Relaxed point defects in Ti8GaC4 (I4/m)

Each is one defect in a periodic cell, named by the atoms that it adds and removes. Nearby atoms may have rearranged, and its site needn't be the most stable one. Unless it was free, the lattice is the bulk crystal's, which may come from another functional.

O in place of one C atom (C19Ga5OTi40), relaxed in r2SCAN:
65
Lattice="0 10.5524 0 5.2762 -5.2762 7.7771 21.1047 0 15.5541" pbc="T T T"
Ti 1.663 5.716 1.519
Ti 1.978 1.563 1.557
C 1.873 3.657 1.569
Ti 1.542 8.582 1.567
Ti 3.602 -0.447 3.1
C 3.403 1.634 3.119
Ti 3.302 3.727 3.116
Ti 3.726 7.241 3.104
C 3.643 -1.876 4.66
Ti 4.832 1.655 4.681
Ga 5.292 5.275 4.67
Ti 5.719 8.893 4.659
Ti 6.818 3.306 6.21
Ti 7.254 6.839 6.22
C 7.149 8.933 6.208
Ti 6.94 0.44 6.258
Ti 5.726 -1.652 7.777
Ti 8.576 -1.53 7.777
O 6.891 1.909 7.777
Ti 9.012 1.964 7.777
Ti 8.877 4.841 7.777
Ga 5.303 5.267 7.777
C 8.684 6.92 7.777
Ga 10.564 -0.006 9.329
C 8.905 3.39 9.318
Ti 10.989 3.612 9.324
Ti 10.107 6.939 9.339
C 12.187 7.143 9.337
Ti 12.105 -1.979 10.895
Ti 12.53 1.553 10.88
C 12.425 3.644 10.879
Ti 12.21 5.721 10.902
C 14.195 8.677 10.894
C 13.956 1.634 12.436
Ti 13.854 3.727 12.438
C 12.184 -3.407 12.464
Ti 14.155 -0.447 12.454
Ti 14.278 7.241 12.451
C 14.181 -1.886 14.013
Ti 16.265 -1.664 14.007
Ti 15.383 1.663 13.992
C 17.463 1.867 13.994
Ga 15.841 5.27 14.002
C 17.703 -1.629 15.554
Ti 17.484 0.445 15.554
Ti 17.385 3.297 15.554
C 19.476 3.401 15.554
Ti 17.796 6.827 15.554
Ti 20.656 6.95 15.554
C 19.226 -3.648 17.097
Ti 19.136 -1.555 17.104
Ti 19.558 1.971 17.113
Ti 19.449 4.829 17.11
C 22.736 7.145 18.644
Ti 20.66 -3.621 18.65
Ga 21.12 -0.001 18.661
Ti 21.547 3.616 18.672
Ti 22.657 -1.979 20.213
Ti 23.083 1.553 20.228
C 22.977 3.644 20.229
Ti 22.762 5.721 20.207
Ti 24.834 -3.305 21.773
Ti 24.725 -0.447 21.775
C 24.503 1.628 21.788
Ti 24.412 3.722 21.782

One interstitial He atom (C20Ga5HeTi40), relaxed in r2SCAN with the lattice free:
66
Lattice="-0.0272 10.4846 0.0001 -5.3228 -5.229 -7.7781 -5.3229 -5.2292 7.778" pbc="T T T"
Ga -5.319 -5.211 -4.67
C -6.976 -1.838 -4.677
Ti -4.886 -1.673 -4.67
Ti -5.788 1.716 -4.661
C -3.704 1.894 -4.668
Ti -7.33 -6.735 -3.104
Ti -6.933 -3.262 -3.126
C -3.443 -1.606 -3.122
Ti -6.983 -0.423 -3.12
Ti -3.696 0.463 -3.113
C -7.23 1.655 -3.117
Ti -3.76 3.322 -3.107
Ti -3.325 6.791 -3.121
C -8.777 -6.837 -1.567
Ga -5.303 -5.097 -1.624
Ti -9.036 -4.762 -1.563
Ti -9.075 -1.91 -1.562
C -6.979 -1.845 -1.561
Ti -4.885 -1.686 -1.571
Ti -2.017 -1.507 -1.566
Ti -8.66 1.554 -1.562
Ti -5.791 1.651 -1.605
Ti -1.59 1.956 -1.569
Ti -1.639 4.817 -1.557
C -1.89 6.893 -1.565
C -3.701 1.898 -1.544
Ti -10.201 -6.907 -0.005
Ti -7.401 -6.714 -0.005
C -9.027 -3.337 -0.005
Ti -6.93 -3.272 -0.005
C -3.453 -1.621 -0.005
Ti -6.966 -0.418 -0.005
Ga -0.004 0.006 -0.004
Ti -3.685 0.451 -0.005
C -7.244 1.646 -0.005
He -5.494 3.146 -0.004
Ti -3.637 3.343 -0.004
C -1.597 3.373 -0.004
Ti -3.322 6.778 -0.004
Ti -0.469 6.958 -0.004
C -3.701 1.898 1.535
Ti -1.639 4.817 1.548
C -8.777 -6.837 1.558
Ga -5.303 -5.097 1.615
Ti -9.036 -4.762 1.553
Ti -9.075 -1.91 1.553
C -6.979 -1.845 1.552
Ti -4.885 -1.686 1.562
Ti -2.017 -1.507 1.557
Ti -8.66 1.554 1.553
Ti -5.791 1.651 1.596
Ti -1.59 1.956 1.56
C -1.89 6.893 1.556
Ti -7.33 -6.735 3.095
Ti -6.933 -3.263 3.117
C -3.443 -1.606 3.113
Ti -6.983 -0.423 3.111
Ti -3.696 0.463 3.104
C -7.23 1.655 3.108
Ti -3.76 3.322 3.098
Ti -3.325 6.791 3.112
Ga -5.319 -5.211 4.661
C -6.976 -1.838 4.668
Ti -4.886 -1.673 4.661
Ti -5.788 1.716 4.652
C -3.704 1.894 4.659

One interstitial O atom (C20Ga5OTi40), relaxed in r2SCAN with the lattice free:
66
Lattice="-0.0861 10.3549 0 -5.3488 -5.1346 -7.762 -5.3489 -5.1346 7.7618" pbc="T T T"
Ga -5.349 -5.135 -7.746
Ga -5.349 -5.135 -4.67
Ti -4.929 -1.745 -4.671
Ti -5.856 1.829 -4.671
C -7.026 -1.787 -4.637
C -3.759 1.871 -4.637
Ti -7.415 -6.57 -3.109
Ti -7.018 -3.245 -3.124
C -3.496 -1.61 -3.101
C -7.288 1.694 -3.101
Ti -3.767 3.329 -3.124
Ti -3.37 6.654 -3.109
Ti -6.878 -0.371 -3.039
Ti -3.907 0.455 -3.039
C -8.85 -6.733 -1.547
Ga -5.349 -5.135 -1.547
Ti -9.179 -4.677 -1.547
C -7.041 -1.915 -1.547
Ti -4.9 -1.878 -1.547
Ti -9.092 -1.826 -1.547
Ti -2.051 -1.456 -1.547
O -5.392 0.042 -1.547
Ti -8.734 1.54 -1.547
Ti -1.693 1.91 -1.547
Ti -5.885 1.962 -1.547
C -3.744 1.999 -1.547
Ti -1.606 4.761 -1.547
C -1.935 6.817 -1.547
Ti -6.878 -0.371 -0.056
Ti -3.907 0.455 -0.056
Ti -10.272 -6.852 0.019
Ti -7.415 -6.57 0.015
C -9.113 -3.25 0.003
Ti -7.018 -3.245 0.03
C -3.497 -1.61 0.006
C -7.288 1.694 0.006
Ti -3.767 3.329 0.03
C -1.672 3.334 0.003
Ti -3.37 6.654 0.015
Ti -0.513 6.936 0.019
C -7.026 -1.787 1.543
Ti -2.066 -1.457 1.545
Ti -8.719 1.541 1.545
C -3.759 1.871 1.543
C -8.835 -6.73 1.564
Ga -5.349 -5.135 1.575
Ti -9.175 -4.669 1.563
Ti -9.12 -1.824 1.556
Ti -4.929 -1.745 1.576
Ti -5.856 1.829 1.576
Ti -1.665 1.908 1.556
Ti -1.61 4.753 1.563
C -1.95 6.814 1.564
Ti -7.415 -6.592 3.122
Ti -7.013 -3.226 3.111
C -3.486 -1.595 3.103
Ti -6.959 -0.381 3.105
Ti -3.826 0.465 3.105
C -7.299 1.679 3.103
Ti -3.771 3.31 3.111
Ti -3.37 6.675 3.122
Ti -4.923 -1.717 4.649
Ti -5.862 1.801 4.649
Ga -5.349 -5.135 4.652
C -7.021 -1.801 4.664
C -3.764 1.885 4.664

One interstitial N atom (C20Ga5NTi40), relaxed in r2SCAN with the lattice free:
66
Lattice="-0.1002 10.343 0.0001 -5.3552 -5.1214 -7.7591 -5.3553 -5.1215 7.759" pbc="T T T"
Ga -5.356 -5.122 -7.742
Ga -5.356 -5.122 -4.668
Ti -4.937 -1.75 -4.669
Ti -5.874 1.849 -4.669
C -7.038 -1.776 -4.631
C -3.773 1.875 -4.631
Ti -7.435 -6.546 -3.108
Ti -7.039 -3.233 -3.126
C -3.499 -1.613 -3.105
C -7.313 1.712 -3.105
Ti -3.773 3.332 -3.125
Ti -3.377 6.645 -3.108
Ti -6.876 -0.35 -3.017
Ti -3.935 0.448 -3.017
C -8.87 -6.715 -1.547
Ga -5.356 -5.122 -1.547
Ti -9.209 -4.658 -1.547
C -7.057 -1.922 -1.547
Ti -4.908 -1.856 -1.547
Ti -9.104 -1.809 -1.547
Ti -2.059 -1.45 -1.547
N -5.406 0.049 -1.547
Ti -8.753 1.548 -1.547
Ti -1.708 1.908 -1.547
Ti -5.904 1.955 -1.547
C -3.754 2.02 -1.547
Ti -1.602 4.757 -1.547
C -1.942 6.813 -1.547
Ti -6.877 -0.35 -0.076
Ti -3.935 0.448 -0.076
Ti -10.29 -6.834 0.023
Ti -7.435 -6.546 0.014
C -9.134 -3.231 0.004
Ti -7.039 -3.233 0.032
C -3.499 -1.613 0.011
C -7.313 1.712 0.011
Ti -3.773 3.332 0.032
C -1.678 3.329 0.004
Ti -3.377 6.645 0.014
Ti -0.522 6.933 0.023
C -7.038 -1.776 1.538
Ti -2.071 -1.452 1.546
Ti -8.741 1.55 1.546
C -3.773 1.875 1.538
C -8.85 -6.71 1.567
Ga -5.356 -5.122 1.574
Ti -9.206 -4.651 1.566
Ti -9.134 -1.808 1.557
Ti -4.937 -1.75 1.575
Ti -5.874 1.849 1.575
Ti -1.678 1.906 1.558
Ti -1.606 4.749 1.566
C -1.962 6.809 1.567
Ti -7.426 -6.573 3.12
Ti -7.033 -3.215 3.108
C -3.494 -1.589 3.099
Ti -6.961 -0.372 3.1
Ti -3.851 0.471 3.1
C -7.317 1.687 3.099
Ti -3.779 3.314 3.108
Ti -3.386 6.672 3.12
Ga -5.356 -5.122 4.648
Ti -4.935 -1.713 4.642
Ti -5.877 1.811 4.642
C -7.033 -1.792 4.662
C -3.779 1.891 4.662

One interstitial H atom (C20Ga5HTi40), relaxed in r2SCAN with the lattice free:
66
Lattice="-0.0002 -10.5515 0 10.554 0.0002 0 -5.2769 5.2756 7.7802" pbc="T T T"
Ti 6.955 -10.111 0.004
Ti 3.598 -0.442 0.004
C 6.907 -8.679 1.547
Ga 5.276 -5.277 1.546
C 3.646 -1.874 1.547
Ti 1.972 -9.001 1.551
Ti 4.827 -8.862 1.565
Ti 9.001 -8.577 1.551
C 1.869 -6.908 1.551
Ti 8.891 -5.721 1.554
Ti 1.662 -4.832 1.554
C 8.683 -3.645 1.551
Ti 1.552 -1.976 1.551
Ti 5.726 -1.691 1.565
Ti 8.58 -1.553 1.551
Ti 6.826 -7.251 3.105
C -1.633 -7.153 3.104
Ti 0.444 -6.936 3.111
Ti 3.301 -6.825 3.106
Ti 7.252 -3.728 3.106
Ti -0.446 -3.617 3.111
C 1.632 -3.4 3.104
Ti 3.727 -3.303 3.105
C 7.153 -1.633 3.107
Ti 3.618 -0.446 3.1
Ga -0.001 -0.001 3.106
Ti 6.934 0.444 3.1
C 3.4 1.632 3.107
Ti -1.689 -5.726 4.647
Ti 1.687 -4.828 4.647
C 1.873 -6.907 4.664
Ga 5.276 -5.277 4.666
C -1.874 -3.647 4.664
Ti 1.552 -1.972 4.66
C 3.645 -1.871 4.661
Ti 5.722 -1.665 4.657
Ti -1.977 -1.553 4.66
Ti 1.976 1.551 4.66
Ti 4.831 1.663 4.657
C 6.908 1.869 4.661
Ti -1.553 1.97 4.66
Ti -3.302 -3.722 6.22
Ti -0.443 -3.595 6.206
C 1.638 -3.402 6.215
Ti 3.724 -3.303 6.219
C -3.407 -1.632 6.217
Ti 3.616 -0.446 6.216
Ga -0.001 -0.001 6.214
Ti -3.617 0.444 6.216
C 3.406 1.63 6.217
Ti -3.725 3.302 6.219
C -1.639 3.4 6.215
Ti 0.442 3.594 6.206
Ti 3.301 3.72 6.22
H -0.001 -5.277 6.991
Ga 5.276 -5.277 7.777
C -1.874 -3.638 7.777
Ti 1.555 -1.975 7.771
C 3.645 -1.871 7.774
Ti -4.832 -1.663 7.775
Ti -1.975 -1.552 7.772
Ti 1.974 1.55 7.772
Ti 4.831 1.661 7.775
C -3.646 1.869 7.774
Ti -1.556 1.973 7.771
C 1.873 3.636 7.777

One interstitial F atom (C20FGa5Ti40), relaxed in r2SCAN with the lattice free:
66
Lattice="-0.0392 10.4925 0.0001 -5.3269 -5.2266 -7.7778 -5.327 -5.2267 7.7777" pbc="T T T"
C -6.98 -1.876 -4.673
Ti -4.904 -1.695 -4.685
Ti -5.811 1.719 -4.674
C -3.716 1.862 -4.668
Ga -5.357 5.247 -4.68
Ti -7.339 -6.751 -3.116
Ti -6.934 -3.299 -3.116
C -3.506 -1.675 -3.116
Ti -7.013 -0.431 -3.116
Ti -3.806 0.439 -3.116
C -7.229 1.659 -3.116
Ti -3.777 3.315 -3.116
Ti -3.349 6.747 -3.116
C -8.779 -6.849 -1.557
Ti -9.055 -4.792 -1.55
C -6.98 -1.876 -1.559
Ti -2.04 -1.552 -1.562
Ti -5.811 1.718 -1.557
C -3.716 1.862 -1.564
Ti -1.628 1.952 -1.571
Ti -1.656 4.796 -1.565
Ga -5.357 5.247 -1.552
C -1.917 6.87 -1.563
Ti -9.061 -1.969 -1.54
Ti -4.904 -1.695 -1.547
Ti -8.642 1.576 -1.538
Ti -10.223 -6.929 -0.003
Ti -7.345 -6.744 0.009
C -9.032 -3.375 0.009
Ti -6.928 -3.301 0.011
C -3.458 -1.635 -0.01
Ti -6.991 -0.43 -0.005
Ga -10.626 0.006 -0.02
Ti -3.757 0.435 0.006
C -7.231 1.652 0.008
Ti -3.756 3.289 -0.007
C -1.657 3.366 -0.006
Ti -3.346 6.769 -0.006
Ti -0.479 6.939 -0.011
Ti -9.084 -4.791 1.54
Ti -4.896 -1.702 1.549
Ti -2.018 -1.517 1.537
C -3.705 1.852 1.537
Ti -1.601 1.926 1.535
C -1.904 6.879 1.537
C -8.785 -6.861 1.555
Ti -9.083 -1.938 1.553
C -6.984 -1.861 1.551
Ti -8.673 1.542 1.551
Ti -5.806 1.712 1.557
Ti -1.665 4.797 1.551
Ga -5.299 5.233 1.566
Ti -7.367 -6.779 3.108
Ti -6.955 -3.274 3.117
C -3.452 -1.622 3.103
Ti -6.983 -0.431 3.111
Ti -3.729 0.435 3.096
C -7.244 1.643 3.109
Ti -3.734 3.258 3.086
Ti -3.315 6.803 3.084
F -7.056 -4.87 4.662
C -6.988 -1.868 4.662
Ti -4.881 -1.692 4.662
Ti -5.794 1.708 4.662
C -3.693 1.838 4.662
Ga -4.752 5.176 4.662

One interstitial S atom (C20Ga5STi40), relaxed in r2SCAN with the lattice free:
66
Lattice="0.0432 -10.51 -0.0001 10.7802 -0.0421 0.0001 5.3685 5.2339 7.789" pbc="T T T"
Ti 4.953 -8.779 1.545
C 7.04 -8.651 1.526
Ti 9.144 -8.584 1.527
C 1.921 -6.87 1.536
Ti 9.152 -5.741 1.531
Ti 1.629 -4.819 1.546
C 8.873 -3.679 1.522
C 3.728 -1.902 1.531
Ti 8.662 -1.606 1.532
Ti 2.144 -8.921 1.574
Ga 5.405 -5.285 1.562
Ti 1.657 -2.008 1.559
Ti 5.801 -1.74 1.566
Ti 7.04 -7.237 3.088
C 9.143 -7.155 3.097
Ti 11.241 -7.021 3.086
Ti 3.353 -6.76 3.117
Ti 7.452 -3.756 3.088
Ti 10.326 -3.555 3.068
C 12.438 -3.446 3.108
Ti 3.77 -3.33 3.106
C 7.255 -1.663 3.092
Ti 3.731 -0.443 3.088
Ga 10.869 -0.061 3.129
Ti 6.961 0.417 3.1
C 3.5 1.649 3.118
C 12.666 -6.939 4.644
Ti 9.143 -5.719 4.649
Ga 5.5 -5.295 4.608
Ti 12.372 -4.859 4.637
C 8.912 -3.627 4.619
Ti 12.409 -2.003 4.649
C 3.732 -1.879 4.64
Ti 8.721 -1.526 4.62
Ti 12.821 1.478 4.649
C 7.027 1.83 4.629
Ti 9.138 1.904 4.631
Ti 5.829 -1.745 4.651
Ti 4.915 1.721 4.669
Ti 7.512 -3.687 6.162
Ti 10.322 -3.546 6.192
C 12.409 -3.417 6.211
Ti 14.513 -3.35 6.21
C 7.29 -1.636 6.201
Ti 14.521 -0.507 6.206
Ga 10.773 -0.051 6.175
Ti 6.997 0.415 6.191
C 14.241 1.555 6.215
Ti 7.025 3.226 6.178
C 9.097 3.332 6.206
Ti 11.17 3.494 6.171
Ti 14.031 3.628 6.205
S 14.638 -5.158 7.763
Ti 12.313 -4.859 7.763
C 8.915 -3.618 7.763
Ti 12.386 -1.972 7.763
C 14.511 -1.933 7.763
Ti 5.857 -1.727 7.763
Ti 8.737 -1.536 7.763
Ti 12.8 1.426 7.763
Ti 15.703 1.626 7.763
C 7.036 1.817 7.763
Ti 9.124 1.903 7.763
C 12.496 3.466 7.763
Ti 9.072 4.79 7.763
Ga 6.145 5.21 7.763
